Relaxed structures from a DFT study of these cases:
- an O vacancy near the interface of amorphous HfO2 on amorphous In3GaZn2O8
- an O vacancy with added 2 H near the interface of amorphous HfO2 on amorphous In3GaZn2O8

They can include metastable forms and reference structures, such as a clean host or a free molecule. Learned potentials proposed many of the starting structures, and made any amorphous part.

A periodic cell (Ga10H2Hf40In30O159Zn20, charge +4), relaxed in r2SCAN:
261
Lattice="11 0 0 0 11 0 0 0 26.6804" pbc="T T T"
In 1.702 9.285 0.32
O 4.306 5.755 0.35
O 5.071 10.996 0.53
O 3.461 8.28 0.746
Ga 0.819 4.104 0.767
O 10.477 5.403 0.907
In 9.614 1.843 0.992
Zn 5.054 1.88 1.087
O 0.381 7.803 1.155
O 6.96 5.312 1.447
Zn 6.885 7.413 1.449
O 7.396 9.659 1.499
O 8.835 7.355 1.604
In 9.605 9.397 1.835
O 0.543 2.636 1.925
O 1.911 5.055 2.028
In 4.832 9.522 2.015
O 0.69 10.226 1.957
In 1.837 0.979 2.079
In 3.64 6.503 2.15
Zn 7.208 0.405 2.334
In 8.85 5.275 2.337
O 3.542 2.186 2.403
Ga 0.714 6.474 2.434
O 9.216 0.409 2.511
O 6.371 2.256 2.55
Zn 5.906 4.114 2.492
O 9.099 3.209 2.766
O 5.365 7.616 2.783
O 3.117 10.432 2.987
Zn 2.996 3.795 3.338
O 2.103 7.343 3.329
O 4.569 5.018 3.503
O 5.784 10.701 3.584
O 10.493 5.891 3.682
Zn 4.291 0.921 3.792
In 1.546 9.253 3.771
O 10.268 9.088 3.932
Zn 7.737 2.419 3.973
In 10.94 3.447 3.976
O 0.671 1.312 4.245
O 7.87 5.631 4.243
In 9.955 0.134 4.548
In 5.762 6.577 4.675
In 9.232 7.372 4.695
O 1.822 3.859 4.866
O 7.271 8.082 4.936
O 8.01 0.679 4.973
O 3.504 1.441 5.425
In 6.648 9.939 5.363
O 7.023 3.084 5.668
O 9.745 3.644 5.659
O 3.847 6.889 5.749
Ga 8.047 4.649 5.848
O 1.863 9.21 5.836
In 1.534 1.416 6.189
In 2.593 5.253 6.223
O 6.276 5.476 6.367
O 4.734 9.745 6.36
O 10.72 0.106 6.545
O 9.872 7.982 6.578
Ga 3.398 8.459 6.561
Ga 4.237 0.477 6.803
Zn 5.451 3.578 6.8
In 7.62 1.446 6.96
Zn 0.295 9.217 6.973
O 7.463 10.371 7.254
O 5.555 1.573 7.421
O 8.763 5.352 7.448
O 0.948 5.547 7.419
O 3.778 4.161 7.491
In 10.495 3.998 7.671
O 2.721 0.475 7.832
Ga 9.08 7.101 7.934
O 0.815 2.337 7.961
O 9.043 2.318 8.14
Zn 6.442 6.02 8.169
O 2.983 8.158 8.389
In 10.322 0.591 8.579
O 6.354 4.052 8.793
O 7.493 7.58 8.786
O 0.53 9.747 8.901
Zn 1.258 6.549 9
In 7.028 9.708 9.136
O 10.307 7.027 9.315
Zn 5.378 1.286 9.389
Zn 2.109 2.088 9.377
In 2.64 10.044 9.367
In 4.368 4.418 9.509
O 4.871 10.379 9.685
O 7.232 1.143 9.76
In 7.997 3.329 9.796
O 10.026 4.252 9.83
O 5.311 6.38 9.838
O 9.077 10.006 9.782
O 3.996 2.441 9.946
O 2.673 5.551 10.122
In 3.615 7.425 10.338
Ga 10.517 8.77 10.27
O 10.401 1.191 10.557
O 1.303 7.746 10.689
O 2.296 0.494 10.774
Ga 9.769 5.901 10.831
In 6.987 7.075 11.043
O 1.64 2.972 11.195
O 7.983 5.249 11.201
O 6.61 9.116 11.183
In 8.495 0.544 11.28
O 9.146 7.639 11.431
In 10.588 3.026 11.602
O 3.48 9.027 11.642
Ga 5.079 10.075 11.628
O 8.456 2.688 11.834
Zn 0.731 0.365 11.853
In 3.53 1.903 11.953
In 2.059 4.826 12.017
O 10.955 9.6 12.071
O 4.053 4.018 12.237
O 10.903 5.201 12.202
O 5.42 0.887 12.38
In 1.561 8.229 12.697
O 5.708 6.683 12.751
Zn 8.037 4.272 12.917
O 8.124 10.717 13.111
O 10.862 1.53 13.192
In 9.309 8.802 13.158
Ga 4.702 5.317 13.309
H 5.874 3.248 13.378
O 2.821 6.42 13.362
O 2.655 0.974 13.631
O 5.182 9.775 13.676
O 6.259 4.015 13.832
O 10.897 7.42 13.86
O 1.357 3.905 13.971
Zn 5.997 8.045 14.048
Hf 6.384 0.317 14.236
Zn 3.359 10.307 14.309
O 9.208 4.614 14.4
Hf 0.056 5.516 14.38
O 7.873 8.096 14.382
Zn 9.745 0.782 14.668
Hf 1.24 2.015 14.711
O 2.211 8.74 14.681
H 3.363 4.443 15.142
O 4.157 5.016 15.213
O 5.246 1.923 15.356
O 0.424 10.976 15.421
O 8.07 0.445 15.468
Zn 8.441 6.762 15.532
Hf 3.051 7.086 15.47
O 10.509 2.496 15.7
O 4.93 7.771 15.701
O 1.534 5.805 15.927
Hf 5.934 3.814 16.039
O 5.783 10.589 16.131
O 2.602 2.505 16.245
O 7.061 5.441 16.154
O 10.051 5.933 16.268
O 3.007 10.634 16.265
O 7.575 2.776 16.385
Hf 9.289 3.898 16.436
Hf 1.204 9.726 16.714
Hf 4.287 0.934 16.901
O 7.588 7.753 17.15
Hf 5.794 8.833 17.216
O 2.425 7.859 17.316
Hf 7.832 0.883 17.379
O 10.725 8.26 17.405
O 0.033 4.114 17.695
Hf 0.618 6.406 17.714
O 9.463 10.622 17.743
Hf 1.879 3.314 17.935
O 5.579 4.256 18.031
O 8.5 4.632 18.223
Hf 7.009 5.989 18.196
O 5.957 1.265 18.285
O 9.247 2.044 18.3
Hf 8.989 8.74 18.432
O 5.265 7.288 18.471
O 4.462 9.899 18.454
O 7.183 9.942 18.504
O 1.266 10.658 18.487
O 3.455 1.997 18.593
O 2.158 5.139 18.738
O 0.93 2.059 19.149
Hf 10.46 0.535 19.304
Hf 3.553 8.142 19.441
Hf 9.948 3.675 19.515
O 10.627 5.915 19.521
O 8.194 7.1 19.512
Hf 5.243 2.878 19.573
O 1.485 7.718 19.773
Hf 5.883 10.6 20.044
Hf 2.492 0.707 20.078
O 9.975 9.423 20.058
O 6.914 2.716 20.476
O 4.574 1.07 20.67
Hf 1.486 5.771 20.689
O 3.605 6.552 20.674
O 2.718 9.745 20.73
O 9.833 1.934 20.75
O 8.666 4.561 20.752
O 5.046 9.001 20.898
O 0.651 0.179 21.027
O 0.454 3.985 21.016
O 4.365 3.783 21.124
Hf 9.246 6.398 21.181
Hf 0.696 9.075 21.251
O 7.339 10.69 21.33
O 2.326 1.956 21.681
O 0.079 6.995 21.904
Hf 0.327 2.144 22.139
Hf 7.498 3.619 22.144
O 8.031 7.678 22.128
Hf 4.346 5.569 22.331
O 6.368 5.314 22.357
O 2.208 5.646 22.563
Hf 4.151 2.179 22.709
Hf 3.888 9.172 22.652
Hf 8.215 9.597 22.685
O 1.964 8.579 22.837
O 10.227 9.428 22.823
O 4.204 0.076 23.107
O 8.775 5.356 23.1
O 6.19 2.397 23.234
O 8.918 2.644 23.312
O 4.802 7.423 23.29
O 4.006 4.055 23.639
O 0.609 0.696 23.75
O 0.457 3.275 23.826
Hf 7.214 6.673 23.85
Hf 1.316 6.894 23.879
O 7.253 8.729 24.261
O 8.624 10.974 24.254
O 3.214 1.854 24.572
Hf 9.737 4.21 24.58
Hf 7.52 1.726 24.724
Hf 10.498 10.268 24.74
O 6.121 0.234 24.938
O 10.889 5.934 24.915
O 3.738 9.229 24.861
O 5.707 5.803 24.994
O 2.797 6.316 25.038
Hf 4.117 0.141 25.305
Hf 1.174 1.9 25.32
O 0.581 8.521 25.268
O 8.018 3.559 25.485
O 8.359 6.345 25.507
Hf 3.851 4.322 25.631
Hf 4.454 7.408 25.655
Hf 7.258 9.922 26.116
O 10.845 0.572 26.239
O 10.581 3.122 26.203
O 9.269 9.182 26.236
O 5.287 3.145 26.348
O 2.151 3.533 26.303
Zn 6.738 4.72 26.32
Hf 9.999 7.141 26.386
O 2.381 0.337 26.533
O 6.053 8.28 26.543
O 7.927 0.99 26.655

A periodic cell (Ga10H2Hf40In30O159Zn20, charge +4), relaxed in r2SCAN:
261
Lattice="11 0 0 0 11 0 0 0 26.6804" pbc="T T T"
In 1.726 9.266 0.299
O 4.332 5.743 0.36
O 5.089 10.996 0.527
Ga 0.834 4.095 0.761
O 3.471 8.261 0.753
O 10.503 5.399 0.911
In 9.627 1.837 0.963
Zn 5.058 1.876 1.063
O 0.408 7.787 1.151
O 6.973 5.302 1.439
Zn 6.905 7.397 1.448
O 7.43 9.647 1.497
O 8.856 7.343 1.616
In 9.62 9.397 1.81
O 0.559 2.626 1.917
O 0.701 10.214 1.934
In 1.855 0.963 2.028
O 1.924 5.038 2.035
In 4.852 9.501 1.983
In 3.646 6.498 2.144
Zn 7.216 0.416 2.264
In 8.862 5.26 2.315
O 3.546 2.178 2.377
Ga 0.725 6.458 2.428
O 9.231 0.411 2.487
O 6.363 2.253 2.535
Zn 5.893 4.113 2.461
O 9.108 3.2 2.74
O 5.38 7.603 2.785
O 3.133 10.421 2.958
Zn 2.998 3.776 3.317
O 2.108 7.322 3.344
O 4.568 5.003 3.504
O 5.8 10.693 3.547
Zn 4.308 0.913 3.746
O 10.507 5.865 3.677
In 1.558 9.246 3.731
Zn 7.74 2.408 3.929
In 10.948 3.433 3.94
O 10.281 9.083 3.909
O 0.677 1.302 4.221
O 7.878 5.627 4.222
In 9.965 0.129 4.508
In 9.241 7.367 4.644
In 5.777 6.564 4.651
O 8.018 0.673 4.931
O 1.828 3.812 4.864
O 7.286 8.062 4.952
In 6.661 9.93 5.31
O 3.519 1.434 5.383
O 7.019 3.08 5.626
O 9.744 3.632 5.625
O 3.862 6.88 5.73
Ga 8.048 4.639 5.815
O 1.872 9.226 5.803
In 1.547 1.429 6.141
In 2.61 5.244 6.168
O 6.274 5.46 6.344
O 4.75 9.733 6.336
O 10.721 0.1 6.513
O 9.882 7.971 6.537
Ga 3.402 8.457 6.505
Ga 4.245 0.465 6.753
Zn 5.441 3.568 6.756
In 7.623 1.441 6.891
Zn 0.295 9.217 6.925
O 7.483 10.37 7.206
O 0.947 5.546 7.342
O 5.563 1.561 7.375
O 8.755 5.33 7.432
O 3.771 4.154 7.465
In 10.515 3.99 7.605
O 2.736 0.49 7.799
O 0.81 2.317 7.929
Ga 9.062 7.094 7.87
O 9.044 2.31 8.08
Zn 6.437 5.986 8.149
O 2.959 8.156 8.334
In 10.308 0.584 8.531
O 7.469 7.577 8.723
O 6.329 4.034 8.752
Zn 1.243 6.539 8.918
O 0.531 9.759 8.874
In 7.023 9.706 9.071
O 10.306 7.042 9.245
Zn 5.38 1.27 9.329
Zn 2.111 2.086 9.329
In 2.649 10.051 9.307
In 4.361 4.397 9.488
O 4.885 10.356 9.623
O 7.233 1.157 9.718
In 8.015 3.317 9.697
O 10.099 4.223 9.766
O 9.064 9.997 9.755
O 3.989 2.41 9.892
O 5.286 6.368 9.876
O 2.631 5.503 10.057
Ga 10.518 8.769 10.224
In 3.548 7.397 10.256
O 10.349 1.202 10.519
O 1.299 7.719 10.645
Ga 9.822 5.888 10.728
O 2.312 0.453 10.776
O 7.999 5.276 10.884
In 7.017 7.097 10.943
O 6.611 9.089 11.14
In 8.459 0.556 11.245
O 1.637 2.929 11.174
O 9.161 7.601 11.392
In 10.563 3.022 11.56
O 3.518 8.983 11.597
Ga 5.08 10.041 11.57
Zn 0.699 0.357 11.766
O 8.384 2.78 11.824
In 3.564 1.892 11.892
In 2.034 4.792 11.966
O 10.968 9.579 12.024
O 4.125 4.015 12.157
O 10.843 5.162 12.175
O 5.429 0.799 12.299
Zn 7.765 4.537 12.628
In 1.611 8.252 12.645
O 6.2 6.204 12.895
O 8.144 10.652 13.044
O 10.889 1.487 13.143
O 2.942 6.457 13.148
In 9.355 8.746 13.123
Ga 4.563 5.42 13.207
O 2.855 1.115 13.72
O 5.285 9.688 13.661
O 10.966 7.372 13.783
O 1.332 3.937 13.911
H 9.245 3.454 14.04
Zn 6.068 7.899 14.039
Hf 6.453 0.261 14.138
O 8.943 4.369 14.201
Hf 0.034 5.504 14.382
O 7.933 8.041 14.35
Zn 3.453 10.315 14.353
H 4.285 1.996 14.489
O 2.332 8.714 14.586
Zn 9.818 0.728 14.691
Hf 1.231 2.048 14.688
O 5.136 2.04 14.992
O 4.393 5.24 15.043
O 0.514 0.019 15.411
O 8.109 0.486 15.391
Hf 3.152 7.067 15.45
O 10.412 2.625 15.503
Zn 8.316 6.82 15.696
O 4.979 7.927 15.682
O 1.494 5.912 15.815
Hf 5.679 3.974 16.008
O 9.917 5.809 16.077
O 5.854 10.837 16.147
O 2.478 2.325 16.279
O 7.355 2.806 16.332
O 3.107 10.626 16.283
O 6.949 5.461 16.396
Hf 9.146 3.838 16.553
Hf 1.298 9.758 16.747
Hf 4.261 1.052 17.031
O 7.618 7.942 17.152
Hf 5.812 8.981 17.227
Hf 7.766 0.923 17.319
O 2.468 7.87 17.253
O 10.755 8.255 17.36
O 4.558 3.469 17.456
O 0.151 4.162 17.598
Hf 0.68 6.405 17.705
O 9.482 10.733 17.69
Hf 2.026 3.34 17.945
O 9.232 2.194 18.126
O 8.64 4.763 18.243
O 5.947 1.327 18.344
Hf 7.08 6.107 18.418
Hf 9.045 8.851 18.4
O 5.289 7.484 18.463
O 4.482 10.061 18.468
O 7.215 10.076 18.51
O 1.278 10.703 18.483
O 3.349 1.859 18.721
O 2.2 5.229 18.712
O 0.889 2.178 19.129
Hf 10.484 0.617 19.264
O 5.96 4.852 19.311
Hf 10.078 3.746 19.478
O 10.694 5.917 19.508
Hf 3.619 8.227 19.477
Hf 5.244 3.035 19.55
O 8.345 7.245 19.559
O 1.513 7.764 19.74
O 10.029 9.537 20.011
Hf 5.919 10.776 20.084
Hf 2.492 0.727 20.199
O 6.847 2.488 20.541
O 9.809 1.997 20.672
O 8.704 4.545 20.727
Hf 1.544 5.826 20.683
O 3.638 6.628 20.682
O 4.524 1.093 20.777
O 2.704 9.765 20.773
O 5.056 9.106 20.888
O 0.61 0.23 21.03
O 0.484 4.037 21.049
O 4.262 3.739 21.171
Hf 9.3 6.375 21.212
Hf 0.697 9.106 21.244
O 7.359 10.68 21.392
O 2.274 1.973 21.781
O 0.122 7.019 21.884
Hf 7.525 3.529 22.056
O 8.043 7.638 22.138
Hf 0.268 2.175 22.151
Hf 4.404 5.542 22.282
O 6.414 5.23 22.404
O 2.263 5.677 22.559
Hf 4.155 2.194 22.718
Hf 3.907 9.165 22.659
Hf 8.212 9.555 22.711
O 1.971 8.597 22.848
O 10.229 9.418 22.816
O 4.187 0.067 23.142
O 8.854 5.365 23.092
O 6.208 2.388 23.264
O 8.961 2.619 23.274
O 4.825 7.405 23.28
O 0.587 0.708 23.745
O 4.042 4.086 23.655
O 0.472 3.293 23.838
Hf 7.257 6.613 23.849
Hf 1.361 6.898 23.88
O 7.269 8.673 24.295
O 8.63 10.941 24.274
O 3.231 1.869 24.601
Hf 9.749 4.223 24.577
Hf 7.535 1.71 24.703
Hf 10.515 10.264 24.733
O 6.138 0.209 24.933
O 10.931 5.935 24.917
O 3.759 9.211 24.874
O 5.748 5.812 25.022
O 2.813 6.319 25.07
Hf 4.132 0.136 25.297
Hf 1.188 1.906 25.303
O 0.597 8.519 25.266
O 8.045 3.529 25.473
O 8.409 6.276 25.513
Hf 3.863 4.319 25.634
Hf 4.488 7.393 25.645
Hf 7.274 9.905 26.11
O 10.858 0.57 26.233
O 10.599 3.124 26.203
O 9.29 9.161 26.235
O 2.167 3.526 26.309
Zn 6.764 4.687 26.315
O 5.312 3.151 26.351
Hf 10.033 7.13 26.379
O 2.391 0.32 26.527
O 6.046 8.295 26.586
O 7.924 0.979 26.662

A periodic cell (Ga10H2Hf40In30O159Zn20, charge +4), relaxed in r2SCAN:
261
Lattice="11 0 0 0 11 0 0 0 26.6804" pbc="T T T"
In 1.718 9.268 0.285
O 4.323 5.739 0.351
O 5.077 10.998 0.522
O 3.459 8.258 0.749
Ga 0.828 4.094 0.754
O 10.504 5.403 0.912
In 9.619 1.839 0.951
Zn 5.048 1.879 1.051
O 0.396 7.792 1.147
O 6.961 5.303 1.437
Zn 6.9 7.401 1.442
O 7.426 9.638 1.488
O 8.849 7.339 1.624
In 9.619 9.395 1.801
O 0.552 2.628 1.911
O 0.702 10.215 1.928
In 1.853 0.966 2.021
O 1.919 5.03 2.039
In 4.846 9.498 1.972
In 3.641 6.494 2.136
Zn 7.212 0.416 2.23
In 8.854 5.254 2.303
O 3.542 2.182 2.37
Ga 0.717 6.455 2.417
O 9.23 0.409 2.474
O 6.349 2.248 2.533
Zn 5.886 4.107 2.455
O 9.1 3.196 2.735
O 5.374 7.6 2.783
O 3.137 10.427 2.956
Zn 2.992 3.775 3.317
O 2.102 7.315 3.335
O 4.563 4.998 3.501
O 5.808 10.689 3.532
Zn 4.323 0.918 3.731
O 10.507 5.848 3.672
In 1.564 9.243 3.714
Zn 7.736 2.392 3.917
In 10.946 3.438 3.929
O 10.283 9.079 3.901
O 0.697 1.304 4.201
O 7.877 5.612 4.215
In 9.983 0.132 4.487
In 5.78 6.547 4.641
In 9.242 7.36 4.628
O 8.032 0.661 4.918
O 1.832 3.784 4.884
O 7.286 8.043 4.955
In 6.671 9.919 5.287
O 3.566 1.459 5.382
O 7.022 3.06 5.623
O 9.745 3.605 5.622
O 3.871 6.862 5.726
Ga 8.053 4.621 5.802
O 1.896 9.217 5.783
In 1.578 1.476 6.114
In 2.627 5.223 6.182
O 6.275 5.434 6.338
O 4.762 9.736 6.325
O 10.752 0.105 6.486
O 9.902 7.962 6.518
Ga 3.422 8.45 6.486
Ga 4.277 0.473 6.747
Zn 5.452 3.546 6.766
In 7.646 1.422 6.875
Zn 0.313 9.213 6.886
O 7.495 10.352 7.186
O 5.594 1.551 7.411
O 8.766 5.329 7.409
O 0.963 5.511 7.356
O 3.792 4.143 7.49
In 10.505 3.971 7.607
O 2.761 0.514 7.785
O 0.832 2.322 7.927
Ga 9.104 7.083 7.858
O 9.047 2.28 8.096
Zn 6.467 5.976 8.129
O 2.992 8.145 8.318
In 10.348 0.566 8.502
O 7.507 7.563 8.72
O 6.369 4.038 8.785
O 0.567 9.732 8.831
Zn 1.284 6.523 8.918
In 7.048 9.723 9.066
O 10.343 6.989 9.234
Zn 2.18 2.06 9.299
In 2.668 10.048 9.267
Zn 5.41 1.245 9.369
In 4.391 4.404 9.51
O 4.896 10.322 9.629
In 7.997 3.241 9.741
O 9.111 9.948 9.712
O 7.269 1.058 9.755
O 10.025 4.198 9.771
O 4.042 2.419 9.919
O 5.325 6.38 9.857
O 2.668 5.521 10.084
In 3.589 7.421 10.248
Ga 10.575 8.743 10.196
O 10.424 1.122 10.492
O 1.336 7.738 10.631
O 2.37 0.443 10.745
Ga 9.796 5.859 10.729
In 7.063 7.114 10.886
O 1.685 2.925 11.143
O 7.973 5.237 11.136
O 6.671 9.126 11.167
In 8.548 0.425 11.257
O 9.186 7.596 11.322
In 10.632 2.945 11.497
Ga 5.109 10.069 11.587
O 3.588 8.93 11.664
Zn 0.783 0.317 11.781
O 8.47 2.631 11.789
In 3.607 1.908 11.928
In 1.989 4.788 11.964
O 10.986 9.561 12.012
O 4.107 4.049 12.181
O 10.821 5.129 12.161
O 5.471 0.867 12.251
In 1.622 8.255 12.651
Zn 8.317 4.275 12.758
O 5.883 6.544 12.841
O 10.855 1.463 13.12
In 9.346 8.664 13.091
O 8.314 10.607 13.135
O 2.818 6.426 13.21
Ga 4.425 5.429 13.275
H 6.702 6.331 13.334
O 2.691 0.978 13.587
O 5.232 9.88 13.665
O 10.945 7.374 13.769
O 1.239 3.871 13.918
O 7.846 7.694 14.095
Zn 6.042 8.24 14.144
Hf 6.342 0.51 14.243
O 9.066 4.621 14.404
Hf 0.013 5.507 14.411
Zn 3.42 10.321 14.385
Zn 9.731 0.457 14.499
Hf 1.254 1.93 14.635
H 9.89 2.853 14.614
O 2.294 8.723 14.618
O 5.235 2.088 15.066
O 4.44 5.326 15.088
O 0.438 0.009 15.39
O 8.044 0.621 15.38
O 10.279 2.567 15.457
Hf 3.123 7.1 15.507
Zn 8.334 6.814 15.675
O 4.928 8.022 15.703
O 1.513 5.892 15.849
Hf 5.68 3.933 15.973
O 5.778 10.824 16.127
O 2.408 2.377 16.233
O 10.003 5.971 16.227
O 3.052 10.727 16.287
O 7.386 2.877 16.441
O 7.021 5.437 16.378
Hf 9.087 4.001 16.577
Hf 1.281 9.783 16.757
Hf 4.265 1.2 16.897
O 7.607 8.003 17.076
Hf 7.777 0.997 17.341
O 2.445 7.916 17.276
Hf 5.782 9.031 17.267
O 4.523 3.482 17.411
O 10.755 8.321 17.379
O 0.091 4.124 17.56
Hf 0.619 6.431 17.69
O 9.458 10.755 17.677
Hf 1.98 3.357 17.924
O 9.235 2.2 18.173
O 5.906 1.341 18.296
O 8.612 4.788 18.296
Hf 7.026 6.137 18.386
O 5.278 7.463 18.445
Hf 9.018 8.876 18.387
O 4.459 10.003 18.522
O 7.194 10.104 18.52
O 1.252 10.724 18.487
O 3.324 1.877 18.666
O 2.15 5.228 18.702
O 0.87 2.19 19.135
Hf 10.457 0.626 19.271
O 5.947 4.839 19.263
Hf 5.214 3.03 19.521
Hf 10.064 3.741 19.49
O 10.671 5.919 19.5
O 8.31 7.26 19.526
Hf 3.599 8.229 19.484
O 1.497 7.778 19.757
O 10 9.552 20.007
Hf 5.886 10.772 20.086
Hf 2.478 0.734 20.153
O 6.822 2.479 20.513
O 4.499 1.103 20.748
O 9.795 1.999 20.696
Hf 1.522 5.832 20.673
O 3.624 6.609 20.668
O 8.703 4.54 20.752
O 2.691 9.775 20.771
O 5.046 9.095 20.912
O 0.603 0.236 21.022
O 0.477 4.04 21.048
O 4.264 3.741 21.161
Hf 9.271 6.388 21.196
Hf 0.681 9.118 21.241
O 7.326 10.692 21.398
O 2.269 1.976 21.754
O 0.091 7.021 21.877
Hf 7.491 3.517 22.036
Hf 0.275 2.176 22.14
O 8.012 7.649 22.121
Hf 4.387 5.544 22.275
O 6.4 5.232 22.39
O 2.245 5.683 22.551
Hf 4.134 2.196 22.702
Hf 3.885 9.172 22.659
Hf 8.19 9.564 22.705
O 1.949 8.598 22.843
O 10.206 9.426 22.81
O 4.178 0.074 23.134
O 8.842 5.393 23.098
O 6.184 2.388 23.259
O 8.918 2.632 23.28
O 4.799 7.406 23.284
O 4.018 4.086 23.643
O 0.58 0.706 23.739
O 0.45 3.29 23.833
Hf 7.245 6.615 23.84
Hf 1.342 6.897 23.872
O 7.257 8.673 24.291
O 8.611 10.948 24.276
O 3.213 1.872 24.589
Hf 9.727 4.224 24.567
Hf 7.51 1.72 24.705
Hf 10.498 10.267 24.724
O 6.124 0.208 24.929
O 10.914 5.934 24.915
O 3.74 9.219 24.874
O 5.734 5.81 25.009
O 2.793 6.321 25.068
Hf 4.119 0.143 25.289
Hf 1.173 1.908 25.297
O 0.581 8.521 25.259
O 8.039 3.528 25.494
O 8.387 6.283 25.521
Hf 3.855 4.316 25.622
Hf 4.472 7.393 25.633
Hf 7.263 9.902 26.1
O 10.843 0.573 26.227
O 10.591 3.13 26.199
O 9.279 9.16 26.23
O 5.306 3.143 26.33
O 2.161 3.526 26.303
Zn 6.753 4.7 26.309
Hf 10.021 7.13 26.372
O 2.379 0.326 26.522
O 6.029 8.295 26.581
O 7.904 0.977 26.668
